Relaxed structures from a DFT study of SiMe4 adsorbed on bare rutile TiO2(110)

They can include metastable forms and reference structures, such as a clean host or a free molecule. Learned potentials proposed many of the starting structures, and made any amorphous part.

A slab (C4H24O78SiTi36), relaxed in r2SCAN+rVV10 with the first 54 atoms held:
143
Lattice="10.9719 0 0 3.3121 10.4601 0 0 0 31" pbc="T T F"
H 0.693 0.504 5
H 3.074 2.247 5
H 5.455 3.991 5
H 7.835 5.734 5
H 10.216 7.477 5
H 12.597 9.221 5
H 6.201 1.511 5.433
O 2.484 1.582 5.391
O 4.865 3.325 5.391
H 8.581 3.255 5.433
H 10.962 4.998 5.433
O 7.245 5.068 5.391
H 2.371 6.741 5.433
O 9.626 6.812 5.391
H 4.751 8.485 5.433
O 12.007 8.555 5.391
H 7.132 10.228 5.433
O 3.415 10.299 5.391
O 6.676 0.872 6.001
O 9.057 2.615 6.001
O 11.438 4.358 6.001
O 2.846 6.102 6.001
O 5.227 7.845 6.001
O 7.608 9.588 6.001
Ti 0 0 7.27
Ti 5.486 0 7.27
O 9.032 0.152 7.27
O 4.321 1.591 7.27
Ti 2.381 1.743 7.27
Ti 7.867 1.743 7.27
O 11.413 1.895 7.27
O 6.701 3.335 7.27
Ti 4.761 3.487 7.27
Ti 10.247 3.487 7.27
O 2.821 3.639 7.27
O 9.082 5.078 7.27
Ti 1.656 5.23 7.27
Ti 7.142 5.23 7.27
O 5.202 5.382 7.27
O 11.463 6.821 7.27
Ti 4.037 6.973 7.27
Ti 9.523 6.973 7.27
O 7.583 7.125 7.27
O 2.871 8.565 7.27
Ti 6.417 8.717 7.27
Ti 11.903 8.717 7.27
O 9.963 8.869 7.27
O 5.252 10.308 7.27
O 6.676 0.872 8.538
O 9.057 2.615 8.538
O 11.438 4.358 8.538
O 2.846 6.102 8.538
O 5.227 7.845 8.538
O 7.608 9.588 8.538
O 2.396 1.727 9.315
O 4.777 3.471 9.305
O 7.163 5.219 9.304
O 9.542 6.96 9.304
O 11.929 8.708 9.305
O 3.338 10.452 9.315
Ti 1.229 0.836 10.498
Ti 3.599 2.573 10.474
Ti 5.985 4.319 10.458
O 4.813 5.922 10.546
Ti 8.371 6.067 10.467
O 7.195 7.665 10.547
Ti 10.756 7.813 10.458
O 9.576 9.41 10.546
Ti 13.142 9.561 10.474
O 8.644 0.694 10.553
O 4.739 1.028 10.564
O 11.023 2.438 10.56
O 7.12 2.773 10.557
O 2.432 4.18 10.553
O 9.5 4.517 10.558
O 11.882 6.261 10.557
O 3.292 8.003 10.564
O 5.672 9.745 10.571
Ti 6.706 0.841 10.681
Ti 9.086 2.585 10.682
Ti 11.467 4.329 10.682
Ti 2.877 6.071 10.681
Ti 5.258 7.812 10.682
Ti 7.64 9.556 10.682
O 4.783 3.486 11.836
O 7.157 5.223 11.843
O 9.538 6.967 11.843
O 11.911 8.705 11.836
O 2.401 1.74 11.859
O 3.322 10.449 11.859
O 6.697 0.855 12.526
O 9.067 2.61 12.526
O 11.45 4.355 12.526
O 2.867 6.085 12.526
O 5.255 7.815 12.527
O 7.638 9.559 12.527
Ti 4.779 3.476 13.628
Ti 7.159 5.219 13.636
Ti 9.541 6.963 13.636
Ti 11.921 8.706 13.628
Ti 2.402 1.735 13.675
Ti 3.326 10.447 13.675
O 9.06 0.093 13.933
O 4.33 1.625 13.924
O 11.455 1.849 13.923
O 2.881 3.603 13.932
O 2.848 8.575 13.925
O 5.246 10.329 13.916
Ti 7.88 1.734 14.006
O 6.696 3.366 13.962
Ti 10.261 3.48 14
O 9.071 5.106 13.967
Ti 1.673 5.223 14.006
O 5.255 5.334 13.97
O 11.446 6.845 13.962
Ti 4.055 6.957 14.007
O 7.63 7.073 13.975
Ti 6.439 8.7 14
O 10.005 8.812 13.97
Ti 8.82 10.446 14.006
O 6.693 0.861 15.075
O 9.089 2.586 15.075
O 11.467 4.327 15.074
O 2.863 6.091 15.075
O 5.231 7.855 15.075
O 7.609 9.596 15.074
H 10.443 0.723 16.029
H 2.948 0.999 16.016
H 1.864 2.477 16.026
H 3.865 9.703 16.02
C 2.424 1.747 16.622
C 3.311 10.43 16.626
H 3.193 2.307 17.159
H 13.519 9.867 17.166
Si 1.218 0.852 17.753
H 5.973 9.344 18.124
H 10.753 2.814 18.17
C 11.281 2.096 18.803
C 5.454 10.053 18.774
H 2.889 0.068 19.414
H 10.543 1.613 19.448
H 0.995 2.656 19.443
H 4.778 9.485 19.416

A slab (C4H24O78SiTi36), relaxed in r2SCAN+rVV10 with the first 54 atoms held:
143
Lattice="10.9719 0 0 3.3121 10.4601 0 0 0 31" pbc="T T F"
H 0.693 0.504 5
H 3.074 2.247 5
H 5.455 3.991 5
H 7.835 5.734 5
H 10.216 7.477 5
H 12.597 9.221 5
H 6.201 1.511 5.433
O 2.484 1.582 5.391
O 4.865 3.325 5.391
H 8.581 3.255 5.433
H 10.962 4.998 5.433
O 7.245 5.068 5.391
H 2.371 6.741 5.433
O 9.626 6.812 5.391
H 4.751 8.485 5.433
O 12.007 8.555 5.391
H 7.132 10.228 5.433
O 3.415 10.299 5.391
O 6.676 0.872 6.001
O 9.057 2.615 6.001
O 11.438 4.358 6.001
O 2.846 6.102 6.001
O 5.227 7.845 6.001
O 7.608 9.588 6.001
Ti 0 0 7.27
Ti 5.486 0 7.27
O 9.032 0.152 7.27
O 4.321 1.591 7.27
Ti 2.381 1.743 7.27
Ti 7.867 1.743 7.27
O 11.413 1.895 7.27
O 6.701 3.335 7.27
Ti 4.761 3.487 7.27
Ti 10.247 3.487 7.27
O 2.821 3.639 7.27
O 9.082 5.078 7.27
Ti 1.656 5.23 7.27
Ti 7.142 5.23 7.27
O 5.202 5.382 7.27
O 11.463 6.821 7.27
Ti 4.037 6.973 7.27
Ti 9.523 6.973 7.27
O 7.583 7.125 7.27
O 2.871 8.565 7.27
Ti 6.417 8.717 7.27
Ti 11.903 8.717 7.27
O 9.963 8.869 7.27
O 5.252 10.308 7.27
O 6.676 0.872 8.538
O 9.057 2.615 8.538
O 11.438 4.358 8.538
O 2.846 6.102 8.538
O 5.227 7.845 8.538
O 7.608 9.588 8.538
O 2.4 1.73 9.304
O 4.787 3.478 9.305
O 7.168 5.222 9.315
O 9.538 6.957 9.315
O 11.919 8.701 9.305
O 3.333 10.449 9.304
O 8.643 0.692 10.546
Ti 1.229 0.836 10.467
O 11.025 2.435 10.547
Ti 3.614 2.583 10.458
O 2.434 4.18 10.546
Ti 6 4.33 10.474
Ti 8.371 6.066 10.498
Ti 10.742 7.803 10.474
Ti 13.128 9.549 10.458
O 4.74 1.03 10.557
O 7.122 2.773 10.564
O 9.502 4.515 10.571
O 4.814 5.924 10.553
O 11.882 6.258 10.564
O 7.193 7.668 10.56
O 3.29 8.003 10.557
O 9.574 9.41 10.554
O 5.67 9.747 10.557
Ti 6.707 0.841 10.681
Ti 9.088 2.582 10.682
Ti 11.47 4.326 10.682
Ti 2.877 6.071 10.681
Ti 5.256 7.815 10.682
Ti 7.638 9.559 10.682
O 2.396 1.736 11.843
O 4.769 3.475 11.836
O 11.925 8.715 11.836
O 3.327 10.453 11.843
O 7.152 5.219 11.859
O 9.543 6.97 11.859
O 6.696 0.855 12.526
O 9.085 2.585 12.527
O 11.468 4.33 12.527
O 2.866 6.085 12.526
O 5.237 7.84 12.526
O 7.62 9.585 12.526
Ti 2.398 1.733 13.636
Ti 4.778 3.476 13.628
Ti 11.921 8.706 13.628
Ti 3.329 10.449 13.636
Ti 7.156 5.216 13.675
Ti 9.543 6.965 13.675
O 6.678 3.345 13.925
O 9.075 5.099 13.916
O 5.23 5.324 13.932
O 11.471 6.855 13.925
O 7.625 7.08 13.923
O 10.023 8.833 13.932
O 9.085 0.104 13.97
O 4.304 1.615 13.962
Ti 7.885 1.727 14.007
O 11.46 1.843 13.975
Ti 10.269 3.47 14
O 2.863 3.582 13.97
Ti 1.678 5.216 14.006
Ti 4.05 6.964 14.006
O 2.866 8.596 13.962
Ti 6.432 8.71 14
O 5.241 10.336 13.967
Ti 8.815 10.453 14.006
O 6.693 0.861 15.075
O 9.061 2.625 15.075
O 11.439 4.366 15.075
O 2.863 6.091 15.075
O 5.259 7.816 15.075
O 7.637 9.557 15.075
H 7.697 4.474 16.024
H 6.61 5.951 16.024
H 10.087 6.225 16.025
H 9.008 7.706 16.024
C 7.138 5.202 16.626
C 9.563 6.977 16.626
H 6.372 4.638 17.164
H 10.331 7.537 17.165
Si 8.347 6.094 17.755
H 6.906 8.06 18.137
H 9.785 4.13 18.164
C 9.26 4.847 18.8
C 7.427 7.349 18.783
H 8.577 4.286 19.442
H 10 5.329 19.442
H 6.682 6.872 19.424
H 8.106 7.915 19.425

A slab (C4H24O78SiTi36), relaxed in r2SCAN+rVV10 with the first 54 atoms held:
143
Lattice="10.9719 0 0 3.3121 10.4601 0 0 0 31" pbc="T T F"
H 0.693 0.504 5
H 3.074 2.247 5
H 5.455 3.991 5
H 7.835 5.734 5
H 10.216 7.477 5
H 12.597 9.221 5
H 6.201 1.511 5.433
O 2.484 1.582 5.391
O 4.865 3.325 5.391
H 8.581 3.255 5.433
H 10.962 4.998 5.433
O 7.245 5.068 5.391
H 2.371 6.741 5.433
O 9.626 6.812 5.391
H 4.751 8.485 5.433
O 12.007 8.555 5.391
H 7.132 10.228 5.433
O 3.415 10.299 5.391
O 6.676 0.872 6.001
O 9.057 2.615 6.001
O 11.438 4.358 6.001
O 2.846 6.102 6.001
O 5.227 7.845 6.001
O 7.608 9.588 6.001
Ti 0 0 7.27
Ti 5.486 0 7.27
O 9.032 0.152 7.27
O 4.321 1.591 7.27
Ti 2.381 1.743 7.27
Ti 7.867 1.743 7.27
O 11.413 1.895 7.27
O 6.701 3.335 7.27
Ti 4.761 3.487 7.27
Ti 10.247 3.487 7.27
O 2.821 3.639 7.27
O 9.082 5.078 7.27
Ti 1.656 5.23 7.27
Ti 7.142 5.23 7.27
O 5.202 5.382 7.27
O 11.463 6.821 7.27
Ti 4.037 6.973 7.27
Ti 9.523 6.973 7.27
O 7.583 7.125 7.27
O 2.871 8.565 7.27
Ti 6.417 8.717 7.27
Ti 11.903 8.717 7.27
O 9.963 8.869 7.27
O 5.252 10.308 7.27
O 6.676 0.872 8.538
O 9.057 2.615 8.538
O 11.438 4.358 8.538
O 2.846 6.102 8.538
O 5.227 7.845 8.538
O 7.608 9.588 8.538
O 2.397 1.734 9.309
O 4.785 3.477 9.311
O 7.161 5.218 9.314
O 9.54 6.961 9.313
O 11.918 8.708 9.31
O 3.329 10.453 9.31
Ti 1.212 0.861 10.466
Ti 6.68 0.86 10.506
Ti 3.588 2.611 10.467
Ti 5.965 4.361 10.474
Ti 11.456 4.358 10.504
Ti 8.342 6.102 10.474
Ti 10.727 7.837 10.473
Ti 13.111 9.575 10.463
O 8.639 0.706 10.572
O 4.752 1.03 10.557
O 11.013 2.445 10.574
O 7.129 2.768 10.579
O 2.417 4.183 10.552
O 9.502 4.506 10.577
O 4.806 5.929 10.572
O 11.877 6.249 10.557
O 7.191 7.676 10.572
O 3.289 7.998 10.57
O 9.576 9.425 10.556
O 5.677 9.746 10.57
Ti 9.068 2.609 10.673
Ti 2.861 6.098 10.687
Ti 5.238 7.84 10.652
Ti 7.617 9.58 10.689
O 3.329 10.447 11.848
O 2.401 1.735 11.857
O 4.771 3.473 11.852
O 7.161 5.22 11.865
O 9.544 6.965 11.859
O 11.917 8.708 11.86
O 6.662 0.851 12.54
O 11.47 4.38 12.536
O 2.852 6.098 12.57
O 5.234 7.85 12.561
O 7.621 9.59 12.573
O 9.066 2.615 12.652
Ti 0.002 0.004 13.625
Ti 2.397 1.739 13.643
Ti 4.766 3.478 13.636
Ti 9.541 6.972 13.644
Ti 11.914 8.712 13.646
Ti 7.16 5.213 13.654
Ti 7.713 1.629 13.762
Ti 10.418 3.609 13.76
O 11.421 1.887 13.943
O 9.056 0.153 13.956
O 4.295 1.615 13.993
O 6.71 3.336 13.966
O 2.871 3.602 13.982
O 9.088 5.076 13.987
O 5.244 5.324 13.96
O 11.46 6.864 13.998
Ti 4.071 6.987 14.005
O 7.637 7.075 13.97
O 2.847 8.62 14.002
Ti 6.407 8.699 14.007
O 9.995 8.819 13.989
O 5.216 10.357 14.007
Ti 1.733 5.272 14.056
Ti 8.749 10.411 14.061
O 6.696 0.863 15.067
O 11.458 4.343 15.059
O 2.893 6.115 15.13
O 5.25 7.826 15.104
O 7.592 9.559 15.133
O 9.035 2.623 15.781
H 10.646 1.321 15.908
H 7.639 5.771 15.998
H 6.274 4.61 16.129
H 9.068 0.644 16.45
C 9.72 1.516 16.44
C 7.207 4.949 16.575
Si 8.382 3.593 17.065
H 10.376 5.016 17.196
H 6.745 1.82 17.531
H 9.991 1.783 17.462
H 6.92 5.418 17.523
C 9.817 4.414 17.916
C 7.405 2.435 18.149
H 10.524 3.727 18.38
H 9.437 5.076 18.699
H 8.019 1.768 18.755
H 6.782 3.018 18.831

A slab (C4H24O78SiTi36, net moment 1 μB), relaxed in r2SCAN+rVV10 with the first 54 atoms held:
143
Lattice="10.9719 0 0 3.3121 10.4601 0 0 0 31" pbc="T T F"
H 0.693 0.504 5
H 3.074 2.247 5
H 5.455 3.991 5
H 7.835 5.734 5
H 10.216 7.477 5
H 12.597 9.221 5
H 6.201 1.511 5.433
O 2.484 1.582 5.391
O 4.865 3.325 5.391
H 8.581 3.255 5.433
H 10.962 4.998 5.433
O 7.245 5.068 5.391
H 2.371 6.741 5.433
O 9.626 6.812 5.391
H 4.751 8.485 5.433
O 12.007 8.555 5.391
H 7.132 10.228 5.433
O 3.415 10.299 5.391
O 6.676 0.872 6.001
O 9.057 2.615 6.001
O 11.438 4.358 6.001
O 2.846 6.102 6.001
O 5.227 7.845 6.001
O 7.608 9.588 6.001
Ti 0 0 7.27
Ti 5.486 0 7.27
O 9.032 0.152 7.27
O 4.321 1.591 7.27
Ti 2.381 1.743 7.27
Ti 7.867 1.743 7.27
O 11.413 1.895 7.27
O 6.701 3.335 7.27
Ti 4.761 3.487 7.27
Ti 10.247 3.487 7.27
O 2.821 3.639 7.27
O 9.082 5.078 7.27
Ti 1.656 5.23 7.27
Ti 7.142 5.23 7.27
O 5.202 5.382 7.27
O 11.463 6.821 7.27
Ti 4.037 6.973 7.27
Ti 9.523 6.973 7.27
O 7.583 7.125 7.27
O 2.871 8.565 7.27
Ti 6.417 8.717 7.27
Ti 11.903 8.717 7.27
O 9.963 8.869 7.27
O 5.252 10.308 7.27
O 6.676 0.872 8.538
O 9.057 2.615 8.538
O 11.438 4.358 8.538
O 2.846 6.102 8.538
O 5.227 7.845 8.538
O 7.608 9.588 8.538
O 2.395 1.738 9.309
O 4.783 3.479 9.311
O 7.16 5.22 9.314
O 9.538 6.962 9.312
O 11.917 8.711 9.309
O 3.326 10.455 9.31
Ti 1.215 0.858 10.466
Ti 6.683 0.861 10.503
Ti 3.589 2.61 10.469
Ti 5.963 4.363 10.475
Ti 11.453 4.354 10.501
Ti 8.34 6.104 10.475
Ti 10.728 7.836 10.471
Ti 13.114 9.572 10.465
O 8.638 0.705 10.572
O 4.748 1.035 10.556
O 11.014 2.444 10.572
O 7.125 2.772 10.577
O 2.418 4.181 10.554
O 9.501 4.511 10.576
O 4.807 5.927 10.57
O 11.874 6.253 10.556
O 7.192 7.673 10.571
O 3.285 8.002 10.568
O 9.577 9.424 10.555
O 5.673 9.751 10.568
Ti 9.068 2.609 10.678
Ti 2.857 6.095 10.689
Ti 5.238 7.839 10.654
Ti 7.62 9.582 10.69
O 4.771 3.474 11.85
O 3.328 10.449 11.844
O 2.398 1.736 11.854
O 7.16 5.22 11.862
O 9.544 6.967 11.853
O 11.916 8.708 11.854
O 6.661 0.855 12.537
O 11.468 4.377 12.534
O 9.065 2.615 12.643
O 2.85 6.098 12.566
O 5.232 7.85 12.555
O 7.62 9.591 12.567
Ti 0.001 0.005 13.625
Ti 2.397 1.741 13.643
Ti 4.765 3.477 13.637
Ti 9.543 6.972 13.641
Ti 11.911 8.712 13.643
Ti 7.16 5.216 13.655
Ti 7.71 1.631 13.763
Ti 10.418 3.609 13.762
O 9.053 0.156 13.949
O 11.417 1.887 13.947
O 4.294 1.613 13.994
O 6.712 3.335 13.969
O 2.868 3.605 13.983
O 9.087 5.073 13.981
O 5.243 5.327 13.961
O 11.462 6.862 13.995
Ti 4.069 6.987 14.006
O 7.634 7.077 13.966
O 2.848 8.621 14
Ti 6.406 8.7 14.006
O 9.991 8.821 13.986
O 5.215 10.356 14.003
Ti 1.73 5.271 14.056
Ti 8.749 10.411 14.058
O 6.695 0.861 15.064
O 11.454 4.347 15.061
O 2.892 6.117 15.13
O 5.249 7.827 15.103
O 7.591 9.559 15.13
O 9.028 2.609 15.782
H 10.637 1.305 15.923
H 7.747 5.786 16.025
H 6.328 4.687 16.088
H 9.048 0.62 16.42
C 9.7 1.491 16.438
C 7.26 4.977 16.573
Si 8.365 3.567 17.07
H 10.451 4.843 17.278
H 6.644 1.854 17.44
H 9.947 1.742 17.469
H 6.956 5.437 17.52
C 9.802 4.317 17.983
C 7.319 2.415 18.093
H 10.419 3.603 18.527
H 7.891 1.697 18.68
H 9.424 5.042 18.708
H 6.71 2.999 18.787
